Relaxed structures from a DFT study of a neutral Sn atom on Si's site in Cl-covered Si(001)-2×1

They can include metastable forms and reference structures, such as a clean host or a free molecule. Learned potentials proposed many of the starting structures, and made any amorphous part.

A slab (Cl16H32Si223Sn), relaxed in r2SCAN+rVV10 with the first 64 atoms held:
272
Lattice="15.3748 0 0 0 15.3748 0 0 0 32.5" pbc="T T F"
H 1.133 1.922 6
H 2.711 1.922 6
H 4.977 1.922 6
H 6.554 1.922 6
H 8.82 1.922 6
H 10.398 1.922 6
H 12.664 1.922 6
H 14.242 1.922 6
H 1.133 5.766 6
H 2.711 5.766 6
H 4.977 5.766 6
H 6.554 5.766 6
H 8.82 5.766 6
H 10.398 5.766 6
H 12.664 5.766 6
H 14.242 5.766 6
H 1.133 9.609 6
H 2.711 9.609 6
H 4.977 9.609 6
H 6.554 9.609 6
H 8.82 9.609 6
H 10.398 9.609 6
H 12.664 9.609 6
H 14.242 9.609 6
H 1.133 13.453 6
H 2.711 13.453 6
H 4.977 13.453 6
H 6.554 13.453 6
H 8.82 13.453 6
H 10.398 13.453 6
H 12.664 13.453 6
H 14.242 13.453 6
Si 0 1.922 6.968
Si 3.844 1.922 6.968
Si 7.687 1.922 6.968
Si 11.531 1.922 6.968
Si 0 5.766 6.968
Si 3.844 5.766 6.968
Si 7.687 5.766 6.968
Si 11.531 5.766 6.968
Si 0 9.609 6.968
Si 3.844 9.609 6.968
Si 7.687 9.609 6.968
Si 11.531 9.609 6.968
Si 0 13.453 6.968
Si 3.844 13.453 6.968
Si 7.687 13.453 6.968
Si 11.531 13.453 6.968
Si 0 0 8.327
Si 3.844 0 8.327
Si 7.687 0 8.327
Si 11.531 0 8.327
Si 0 3.844 8.327
Si 3.844 3.844 8.327
Si 7.687 3.844 8.327
Si 11.531 3.844 8.327
Si 0 7.687 8.327
Si 3.844 7.687 8.327
Si 7.687 7.687 8.327
Si 11.531 7.687 8.327
Si 0 11.531 8.327
Si 3.844 11.531 8.327
Si 7.687 11.531 8.327
Si 11.531 11.531 8.327
Si 1.922 0 9.682
Si 5.766 0 9.687
Si 9.609 0 9.681
Si 13.453 0 9.687
Si 1.922 3.844 9.682
Si 5.766 3.844 9.687
Si 9.609 3.844 9.681
Si 13.453 3.844 9.687
Si 1.922 7.687 9.681
Si 5.766 7.687 9.687
Si 9.609 7.687 9.681
Si 13.453 7.687 9.687
Si 1.922 11.531 9.682
Si 5.766 11.531 9.687
Si 9.609 11.531 9.681
Si 13.453 11.531 9.687
Si 1.922 1.922 11.038
Si 5.766 1.922 11.048
Si 9.609 1.922 11.037
Si 13.452 1.923 11.047
Si 1.922 5.766 11.038
Si 5.766 5.766 11.048
Si 9.609 5.766 11.037
Si 13.453 5.766 11.048
Si 1.922 9.609 11.038
Si 5.766 9.609 11.048
Si 9.609 9.609 11.037
Si 13.453 9.609 11.048
Si 1.922 13.453 11.038
Si 5.766 13.452 11.048
Si 9.609 13.453 11.037
Si 13.452 13.452 11.047
Si 0.005 1.923 12.401
Si 3.838 1.923 12.401
Si 7.694 1.922 12.402
Si 11.525 1.923 12.401
Si 0.006 5.766 12.401
Si 3.838 5.766 12.401
Si 7.694 5.766 12.402
Si 11.524 5.766 12.401
Si 0.006 9.608 12.401
Si 3.838 9.609 12.401
Si 7.694 9.609 12.402
Si 11.524 9.609 12.401
Si 0.005 13.451 12.401
Si 3.838 13.453 12.401
Si 7.694 13.452 12.402
Si 11.525 13.453 12.401
Si 0.007 0 13.757
Si 3.837 0 13.76
Si 7.698 0 13.76
Si 11.521 0 13.759
Si 0.009 3.845 13.761
Si 3.835 3.845 13.761
Si 7.698 3.844 13.761
Si 11.521 3.845 13.761
Si 0.009 7.687 13.761
Si 3.835 7.688 13.761
Si 7.698 7.687 13.761
Si 11.521 7.688 13.761
Si 0.008 11.529 13.761
Si 3.835 11.531 13.761
Si 7.698 11.53 13.761
Si 11.521 11.531 13.761
Si 1.92 0 15.132
Si 5.768 0 15.1
Si 9.61 0 15.139
Si 13.451 0 15.098
Si 1.922 3.845 15.139
Si 5.766 3.845 15.1
Si 9.61 3.845 15.141
Si 13.452 3.846 15.1
Si 1.922 7.687 15.139
Si 5.767 7.687 15.1
Si 9.61 7.687 15.142
Si 13.452 7.687 15.1
Si 1.921 11.53 15.139
Si 5.766 11.53 15.1
Si 9.61 11.53 15.141
Si 13.451 11.529 15.1
Si 13.452 1.923 16.448
Si 13.452 13.452 16.448
Si 1.92 1.92 16.5
Si 5.769 1.923 16.45
Si 9.611 1.922 16.507
Si 1.922 5.767 16.508
Si 5.767 5.766 16.452
Si 9.61 5.766 16.511
Si 13.45 5.767 16.453
Si 1.921 9.608 16.508
Si 5.767 9.609 16.452
Si 9.61 9.608 16.511
Si 13.45 9.607 16.453
Si 1.92 13.455 16.5
Si 5.769 13.452 16.45
Si 9.611 13.453 16.507
Si 3.871 1.919 17.829
Si 7.661 1.924 17.839
Si 11.562 1.924 17.838
Si 15.345 1.92 17.832
Si 3.874 5.767 17.838
Si 7.658 5.766 17.841
Si 11.559 5.769 17.845
Si 15.343 5.767 17.837
Si 3.874 9.608 17.838
Si 7.658 9.609 17.841
Si 11.559 9.606 17.845
Si 15.343 9.609 17.837
Si 3.871 13.456 17.829
Si 7.661 13.451 17.839
Si 11.562 13.451 17.838
Si 15.345 13.455 17.832
Si 3.886 0 19.191
Si 7.645 0 19.196
Si 11.58 0 19.193
Si 15.331 0 19.194
Si 3.883 3.838 19.187
Si 7.65 3.845 19.201
Si 11.576 3.845 19.201
Si 15.332 3.841 19.191
Si 3.889 7.687 19.202
Si 7.644 7.687 19.203
Si 11.568 7.687 19.214
Si 15.326 7.687 19.198
Si 3.883 11.537 19.187
Si 7.65 11.53 19.201
Si 11.576 11.53 19.201
Si 15.331 11.534 19.191
Si 1.922 0 20.46
Si 9.614 0 20.458
Si 1.92 3.842 20.459
Si 9.615 3.852 20.478
Si 1.919 7.687 20.463
Si 9.599 7.687 20.487
Si 1.92 11.533 20.459
Si 9.615 11.523 20.477
Si 5.763 0 20.639
Si 13.455 0 20.643
Si 5.759 3.831 20.629
Si 13.459 3.84 20.641
Si 5.759 11.543 20.629
Si 13.459 11.535 20.641
Si 5.769 7.687 20.652
Si 13.452 7.687 20.653
Si 1.923 1.921 21.788
Si 9.614 1.919 21.789
Si 1.916 5.763 21.787
Si 9.602 5.77 21.824
Si 1.916 9.612 21.787
Si 9.602 9.605 21.824
Si 1.922 13.453 21.788
Si 9.614 13.456 21.789
Si 5.763 1.917 22.034
Si 13.457 1.92 22.036
Si 5.75 5.745 22.021
Si 13.46 5.756 22.037
Si 5.75 9.63 22.021
Si 13.46 9.618 22.037
Si 5.763 13.457 22.034
Si 13.457 13.454 22.036
Si 0.098 1.921 23.278
Si 3.747 1.921 23.278
Si 7.784 1.893 23.27
Si 11.44 1.919 23.278
Si 7.744 5.659 23.274
Si 0.098 5.766 23.287
Si 3.744 5.757 23.268
Si 11.453 5.759 23.292
Si 0.098 9.609 23.287
Si 3.744 9.618 23.268
Si 11.453 9.616 23.292
Si 7.744 9.716 23.274
Si 0.098 13.454 23.278
Si 3.747 13.454 23.278
Si 7.784 13.482 23.27
Si 11.44 13.456 23.278
Si 0.715 0 24.493
Si 3.131 0 24.493
Si 8.407 0 24.493
Si 10.822 0 24.495
Si 0.714 3.841 24.495
Si 3.13 3.842 24.494
Si 8.401 3.783 24.495
Si 10.818 3.834 24.499
Si 0.74 7.687 24.497
Si 3.154 7.687 24.474
Si 0.714 11.534 24.495
Si 3.13 11.533 24.494
Si 10.818 11.541 24.499
Si 8.401 11.592 24.495
Si 11.016 7.687 24.564
Sn 8.393 7.687 24.713
Cl 0.008 0 26.426
Cl 3.838 0 26.426
Cl 7.694 0 26.424
Cl 11.53 0 26.428
Cl 0.001 3.84 26.426
Cl 3.84 3.848 26.425
Cl 7.694 3.818 26.426
Cl 11.508 3.838 26.438
Cl 3.891 7.688 26.393
Cl 11.924 7.687 26.407
Cl 0.001 11.535 26.427
Cl 3.84 11.527 26.425
Cl 11.508 11.537 26.438
Cl 7.694 11.556 26.426
Cl 0.128 7.687 26.461
Cl 7.634 7.687 26.924

A slab (Cl16H32Si223Sn), relaxed in r2SCAN+rVV10 with the first 64 atoms held:
272
Lattice="15.3748 0 0 0 15.3748 0 0 0 32.5" pbc="T T F"
H 1.133 1.922 6
H 2.711 1.922 6
H 4.977 1.922 6
H 6.554 1.922 6
H 8.82 1.922 6
H 10.398 1.922 6
H 12.664 1.922 6
H 14.242 1.922 6
H 1.133 5.766 6
H 2.711 5.766 6
H 4.977 5.766 6
H 6.554 5.766 6
H 8.82 5.766 6
H 10.398 5.766 6
H 12.664 5.766 6
H 14.242 5.766 6
H 1.133 9.609 6
H 2.711 9.609 6
H 4.977 9.609 6
H 6.554 9.609 6
H 8.82 9.609 6
H 10.398 9.609 6
H 12.664 9.609 6
H 14.242 9.609 6
H 1.133 13.453 6
H 2.711 13.453 6
H 4.977 13.453 6
H 6.554 13.453 6
H 8.82 13.453 6
H 10.398 13.453 6
H 12.664 13.453 6
H 14.242 13.453 6
Si 0 1.922 6.968
Si 3.844 1.922 6.968
Si 7.687 1.922 6.968
Si 11.531 1.922 6.968
Si 0 5.766 6.968
Si 3.844 5.766 6.968
Si 7.687 5.766 6.968
Si 11.531 5.766 6.968
Si 0 9.609 6.968
Si 3.844 9.609 6.968
Si 7.687 9.609 6.968
Si 11.531 9.609 6.968
Si 0 13.453 6.968
Si 3.844 13.453 6.968
Si 7.687 13.453 6.968
Si 11.531 13.453 6.968
Si 0 0 8.327
Si 3.844 0 8.327
Si 7.687 0 8.327
Si 11.531 0 8.327
Si 0 3.844 8.327
Si 3.844 3.844 8.327
Si 7.687 3.844 8.327
Si 11.531 3.844 8.327
Si 0 7.687 8.327
Si 3.844 7.687 8.327
Si 7.687 7.687 8.327
Si 11.531 7.687 8.327
Si 0 11.531 8.327
Si 3.844 11.531 8.327
Si 7.687 11.531 8.327
Si 11.531 11.531 8.327
Si 1.922 0 9.681
Si 5.766 0 9.687
Si 9.609 0 9.681
Si 13.453 0 9.687
Si 1.922 3.844 9.682
Si 5.766 3.844 9.687
Si 9.609 3.844 9.681
Si 13.453 3.844 9.687
Si 1.922 7.688 9.681
Si 5.766 7.687 9.687
Si 9.609 7.687 9.681
Si 13.453 7.688 9.687
Si 1.922 11.531 9.681
Si 5.766 11.531 9.687
Si 9.609 11.531 9.681
Si 13.453 11.531 9.687
Si 1.922 1.922 11.038
Si 5.766 1.922 11.048
Si 9.609 1.922 11.037
Si 13.453 1.922 11.048
Si 1.922 5.766 11.037
Si 5.766 5.766 11.048
Si 9.609 5.766 11.037
Si 13.452 5.766 11.048
Si 1.922 9.609 11.038
Si 5.766 9.609 11.048
Si 9.609 9.609 11.037
Si 13.453 9.609 11.048
Si 1.923 13.453 11.036
Si 5.766 13.453 11.048
Si 9.608 13.453 11.036
Si 13.451 13.453 11.046
Si 0.006 1.921 12.402
Si 3.838 1.922 12.402
Si 7.694 1.922 12.403
Si 11.524 1.922 12.402
Si 0.006 5.765 12.4
Si 3.838 5.766 12.402
Si 7.694 5.765 12.402
Si 11.524 5.766 12.401
Si 0.006 9.609 12.402
Si 3.838 9.609 12.402
Si 7.694 9.609 12.403
Si 11.524 9.609 12.402
Si 0.006 13.453 12.396
Si 3.839 13.453 12.402
Si 7.694 13.453 12.402
Si 11.523 13.453 12.4
Si 3.836 0 13.761
Si 7.697 -0.001 13.761
Si 11.519 0 13.76
Si 0.009 3.844 13.76
Si 3.835 3.845 13.761
Si 7.697 3.844 13.762
Si 11.52 3.844 13.761
Si 0.009 7.686 13.76
Si 3.835 7.687 13.761
Si 7.697 7.687 13.762
Si 11.52 7.687 13.761
Si 0.009 11.534 13.757
Si 3.836 11.531 13.761
Si 7.697 11.531 13.761
Si 11.519 11.532 13.76
Si 0.009 15.371 13.757
Si 5.768 0 15.102
Si 9.608 0 15.142
Si 1.921 3.844 15.139
Si 5.766 3.844 15.101
Si 9.609 3.844 15.142
Si 13.452 3.845 15.098
Si 1.921 7.687 15.139
Si 5.766 7.687 15.101
Si 9.609 7.687 15.142
Si 13.452 7.686 15.098
Si 1.921 11.534 15.136
Si 5.768 11.531 15.102
Si 9.608 11.531 15.142
Si 13.452 11.534 15.095
Si 1.921 15.372 15.136
Si 13.452 15.372 15.095
Si 13.452 1.919 16.442
Si 13.452 9.612 16.442
Si 13.453 13.453 16.449
Si 1.916 1.919 16.5
Si 5.767 1.923 16.452
Si 9.609 1.923 16.51
Si 1.921 5.766 16.508
Si 5.766 5.766 16.454
Si 9.609 5.766 16.512
Si 13.449 5.766 16.451
Si 1.916 9.612 16.5
Si 5.767 9.608 16.452
Si 9.609 9.609 16.51
Si 1.929 13.453 16.508
Si 5.771 13.453 16.455
Si 9.61 13.453 16.51
Si 3.866 1.915 17.828
Si 7.658 1.926 17.844
Si 11.566 1.921 17.833
Si 15.34 1.92 17.832
Si 3.873 5.765 17.839
Si 7.657 5.766 17.844
Si 11.56 5.765 17.845
Si 15.341 5.766 17.837
Si 3.866 9.616 17.828
Si 7.658 9.606 17.844
Si 11.565 9.61 17.833
Si 15.34 9.611 17.832
Si 3.881 13.453 17.845
Si 7.661 13.453 17.846
Si 11.563 13.453 17.839
Si 15.349 13.453 17.831
Si 3.895 0.004 19.201
Si 7.65 0.004 19.204
Si 11.581 0.003 19.195
Si 3.874 3.832 19.186
Si 7.644 3.847 19.208
Si 11.574 3.837 19.198
Si 15.318 3.841 19.193
Si 3.874 7.699 19.186
Si 7.644 7.684 19.208
Si 11.574 7.694 19.198
Si 15.318 7.691 19.193
Si 3.895 11.527 19.201
Si 7.65 11.528 19.204
Si 11.581 11.528 19.195
Si 15.336 11.533 19.19
Si 15.336 15.373 19.19
Si 1.925 0 20.462
Si 9.618 0.009 20.468
Si 1.908 3.839 20.456
Si 9.615 3.842 20.474
Si 1.908 7.692 20.455
Si 9.615 7.689 20.474
Si 1.925 11.531 20.462
Si 9.618 11.522 20.468
Si 5.747 3.826 20.632
Si 5.747 7.705 20.632
Si 13.462 11.534 20.637
Si 13.462 15.372 20.637
Si 5.774 0.007 20.654
Si 13.448 3.846 20.653
Si 13.448 7.685 20.653
Si 5.774 11.524 20.654
Si 1.922 1.922 21.789
Si 9.62 1.925 21.811
Si 1.858 5.766 21.774
Si 9.653 5.766 21.786
Si 1.922 9.609 21.789
Si 9.62 9.606 21.811
Si 1.929 13.453 21.79
Si 9.625 13.453 21.781
Si 13.466 1.914 22.031
Si 5.622 5.766 21.968
Si 13.466 9.617 22.031
Si 5.768 13.453 22.036
Si 13.464 13.453 22.032
Si 5.779 1.926 22.061
Si 13.438 5.766 22.058
Si 5.779 9.605 22.061
Si 3.668 5.766 23.247
Si 0.1 1.919 23.282
Si 3.748 1.92 23.277
Si 7.804 1.885 23.314
Si 11.462 1.909 23.282
Si 0.072 5.766 23.297
Si 11.43 5.766 23.307
Si 0.1 9.612 23.282
Si 3.748 9.611 23.277
Si 7.804 9.646 23.314
Si 11.462 9.622 23.282
Si 0.103 13.453 23.277
Si 3.753 13.453 23.282
Si 7.795 13.453 23.257
Si 11.45 13.453 23.273
Sn 7.687 5.766 23.46
Si 3.133 0 24.495
Si 0.71 3.84 24.502
Si 3.123 3.842 24.482
Si 10.884 3.813 24.53
Si 0.71 7.691 24.502
Si 3.123 7.689 24.482
Si 10.884 7.718 24.53
Si 0.717 11.533 24.495
Si 3.133 11.531 24.495
Si 10.832 11.541 24.494
Si 8.417 11.571 24.491
Si 8.417 15.335 24.491
Si 0.717 15.373 24.495
Si 10.832 15.365 24.495
Si 8.485 3.671 24.676
Si 8.485 7.86 24.676
Cl 3.84 0.008 26.428
Cl 0.04 3.835 26.448
Cl 11.691 3.832 26.424
Cl 3.885 3.869 26.395
Cl 0.039 7.696 26.448
Cl 3.884 7.662 26.395
Cl 11.691 7.699 26.424
Cl 0.01 11.535 26.428
Cl 3.84 11.524 26.429
Cl 11.533 11.54 26.43
Cl 7.701 11.598 26.421
Cl 7.701 15.308 26.421
Cl 0.01 15.37 26.428
Cl 11.533 15.366 26.43
Cl 7.891 3.582 26.643
Cl 7.891 7.949 26.643

A slab (Cl16H32Si223Sn), relaxed in r2SCAN+rVV10 with the first 64 atoms held:
272
Lattice="15.3748 0 0 0 15.3748 0 0 0 32.5" pbc="T T F"
H 1.133 1.922 6
H 2.711 1.922 6
H 4.977 1.922 6
H 6.554 1.922 6
H 8.82 1.922 6
H 10.398 1.922 6
H 12.664 1.922 6
H 14.242 1.922 6
H 1.133 5.766 6
H 2.711 5.766 6
H 4.977 5.766 6
H 6.554 5.766 6
H 8.82 5.766 6
H 10.398 5.766 6
H 12.664 5.766 6
H 14.242 5.766 6
H 1.133 9.609 6
H 2.711 9.609 6
H 4.977 9.609 6
H 6.554 9.609 6
H 8.82 9.609 6
H 10.398 9.609 6
H 12.664 9.609 6
H 14.242 9.609 6
H 1.133 13.453 6
H 2.711 13.453 6
H 4.977 13.453 6
H 6.554 13.453 6
H 8.82 13.453 6
H 10.398 13.453 6
H 12.664 13.453 6
H 14.242 13.453 6
Si 0 1.922 6.968
Si 3.844 1.922 6.968
Si 7.687 1.922 6.968
Si 11.531 1.922 6.968
Si 0 5.766 6.968
Si 3.844 5.766 6.968
Si 7.687 5.766 6.968
Si 11.531 5.766 6.968
Si 0 9.609 6.968
Si 3.844 9.609 6.968
Si 7.687 9.609 6.968
Si 11.531 9.609 6.968
Si 0 13.453 6.968
Si 3.844 13.453 6.968
Si 7.687 13.453 6.968
Si 11.531 13.453 6.968
Si 0 0 8.327
Si 3.844 0 8.327
Si 7.687 0 8.327
Si 11.531 0 8.327
Si 0 3.844 8.327
Si 3.844 3.844 8.327
Si 7.687 3.844 8.327
Si 11.531 3.844 8.327
Si 0 7.687 8.327
Si 3.844 7.687 8.327
Si 7.687 7.687 8.327
Si 11.531 7.687 8.327
Si 0 11.531 8.327
Si 3.844 11.531 8.327
Si 7.687 11.531 8.327
Si 11.531 11.531 8.327
Si 1.922 0 9.682
Si 5.766 0 9.687
Si 9.609 0 9.682
Si 13.453 0.002 9.686
Si 1.922 3.844 9.682
Si 5.766 3.844 9.687
Si 9.609 3.844 9.682
Si 13.453 3.844 9.687
Si 1.922 7.687 9.682
Si 5.766 7.687 9.687
Si 9.609 7.687 9.682
Si 13.453 7.687 9.687
Si 1.922 11.531 9.682
Si 5.765 11.531 9.687
Si 9.609 11.531 9.682
Si 13.453 11.529 9.686
Si 1.922 1.922 11.038
Si 5.766 1.922 11.048
Si 9.609 1.922 11.038
Si 13.453 1.923 11.048
Si 1.922 5.766 11.038
Si 5.766 5.766 11.048
Si 9.609 5.766 11.038
Si 13.453 5.765 11.048
Si 1.922 9.609 11.038
Si 5.766 9.609 11.048
Si 9.609 9.609 11.039
Si 13.453 9.608 11.048
Si 1.922 13.453 11.037
Si 5.766 13.453 11.047
Si 9.609 13.453 11.037
Si 13.453 13.453 11.042
Si 0.006 1.922 12.402
Si 3.838 1.923 12.402
Si 7.693 1.922 12.402
Si 11.525 1.923 12.402
Si 0.006 5.765 12.402
Si 3.838 5.766 12.402
Si 7.693 5.765 12.402
Si 11.525 5.766 12.402
Si 0.006 9.608 12.403
Si 3.838 9.609 12.402
Si 7.693 9.609 12.402
Si 11.525 9.609 12.403
Si 0.002 13.453 12.397
Si 3.838 13.453 12.4
Si 7.693 13.453 12.4
Si 11.529 13.453 12.396
Si 3.835 0 13.76
Si 7.696 -0.001 13.76
Si 0.009 3.844 13.762
Si 3.834 3.845 13.762
Si 7.697 3.844 13.762
Si 11.522 3.845 13.762
Si 0.009 7.686 13.762
Si 3.834 7.688 13.762
Si 7.697 7.687 13.762
Si 11.522 7.686 13.762
Si 0.006 11.533 13.757
Si 3.835 11.532 13.76
Si 7.696 11.531 13.76
Si 11.525 11.534 13.757
Si 0.006 15.372 13.757
Si 11.525 15.373 13.757
Si 5.765 -0.001 15.102
Si 13.453 0.001 15.102
Si 1.922 3.845 15.141
Si 5.765 3.844 15.102
Si 9.609 3.845 15.141
Si 13.453 3.845 15.103
Si 1.922 7.687 15.141
Si 5.765 7.688 15.102
Si 9.609 7.687 15.141
Si 13.453 7.686 15.103
Si 1.918 11.536 15.133
Si 5.765 11.532 15.102
Si 9.613 11.536 15.133
Si 13.453 11.53 15.102
Si 1.918 15.37 15.133
Si 9.613 15.37 15.133
Si 1.914 1.914 16.497
Si 5.765 1.921 16.452
Si 9.618 1.914 16.497
Si 13.453 1.924 16.454
Si 1.924 5.766 16.513
Si 5.766 5.766 16.454
Si 9.607 5.766 16.513
Si 13.453 5.765 16.456
Si 1.913 9.617 16.497
Si 5.766 9.61 16.452
Si 9.618 9.617 16.497
Si 13.453 9.607 16.455
Si 1.924 13.453 16.507
Si 5.765 13.453 16.457
Si 9.607 13.453 16.507
Si 13.453 13.453 16.452
Si 3.86 1.91 17.825
Si 7.671 1.91 17.825
Si 11.56 1.923 17.841
Si 15.346 1.923 17.841
Si 3.877 5.765 17.846
Si 7.654 5.766 17.846
Si 11.56 5.765 17.844
Si 15.346 5.766 17.844
Si 3.86 9.621 17.825
Si 7.671 9.621 17.825
Si 11.56 9.608 17.841
Si 15.346 9.608 17.841
Si 3.874 13.453 17.846
Si 7.657 13.453 17.846
Si 11.558 13.453 17.836
Si 15.348 13.453 17.836
Si 3.888 0.002 19.205
Si 7.643 0.002 19.205
Si 11.573 -0.001 19.196
Si 15.333 -0.001 19.196
Si 3.87 3.824 19.183
Si 7.661 3.824 19.183
Si 11.572 3.844 19.206
Si 15.334 3.845 19.206
Si 3.87 7.707 19.183
Si 7.661 7.708 19.183
Si 11.572 7.686 19.206
Si 15.334 7.686 19.206
Si 3.888 11.529 19.205
Si 7.643 11.53 19.205
Si 11.573 11.532 19.196
Si 15.333 11.532 19.196
Si 1.92 0.003 20.47
Si 9.611 0.003 20.47
Si 1.921 3.847 20.483
Si 9.61 3.847 20.483
Si 1.921 7.684 20.483
Si 9.61 7.684 20.483
Si 1.92 11.528 20.47
Si 9.611 11.528 20.47
Si 5.766 3.721 20.575
Si 5.766 7.81 20.575
Si 13.453 11.538 20.636
Si 13.453 15.368 20.636
Si 13.453 3.843 20.65
Si 13.453 7.687 20.65
Si 5.765 11.543 20.66
Si 5.765 15.363 20.66
Si 1.916 1.923 21.805
Si 9.616 1.922 21.805
Si 1.888 5.765 21.825
Si 9.644 5.765 21.825
Si 1.916 9.608 21.804
Si 9.616 9.609 21.805
Si 1.92 13.453 21.793
Si 9.611 13.453 21.792
Si 13.453 1.909 22.026
Si 13.453 5.765 22.047
Si 13.453 9.622 22.026
Si 5.766 13.453 22.047
Si 13.453 13.453 22.036
Si 5.766 1.894 22.061
Sn 5.765 5.766 22.109
Si 5.766 9.637 22.061
Si 0.079 1.91 23.282
Si 3.735 1.93 23.301
Si 7.796 1.93 23.301
Si 11.453 1.91 23.282
Si 0.067 5.766 23.309
Si 11.464 5.765 23.309
Si 0.079 9.621 23.282
Si 3.735 9.601 23.301
Si 7.796 9.601 23.301
Si 11.453 9.621 23.281
Si 0.094 13.453 23.28
Si 3.744 13.453 23.283
Si 7.787 13.453 23.283
Si 11.437 13.453 23.279
Si 3.597 5.765 23.427
Si 7.934 5.766 23.427
Si 0.648 3.822 24.524
Si 10.884 3.822 24.524
Si 0.646 7.709 24.524
Si 10.885 7.709 24.524
Si 0.707 11.536 24.498
Si 3.123 11.535 24.499
Si 8.408 11.535 24.5
Si 10.825 11.536 24.499
Si 0.707 15.37 24.498
Si 3.124 15.371 24.5
Si 8.407 15.371 24.5
Si 10.825 15.37 24.498
Si 3.051 3.804 24.572
Si 8.48 3.804 24.571
Si 3.052 7.727 24.571
Si 8.481 7.727 24.571
Cl 11.62 3.822 26.445
Cl 15.288 3.821 26.446
Cl 11.621 7.708 26.446
Cl 15.286 7.709 26.446
Cl 0.002 11.535 26.432
Cl 3.829 11.547 26.434
Cl 7.702 11.544 26.434
Cl 11.53 11.535 26.432
Cl 0.003 15.37 26.432
Cl 3.83 15.359 26.434
Cl 7.702 15.36 26.434
Cl 11.529 15.37 26.433
Cl 3.759 3.787 26.504
Cl 7.772 3.784 26.504
Cl 3.759 7.745 26.504
Cl 7.774 7.746 26.504
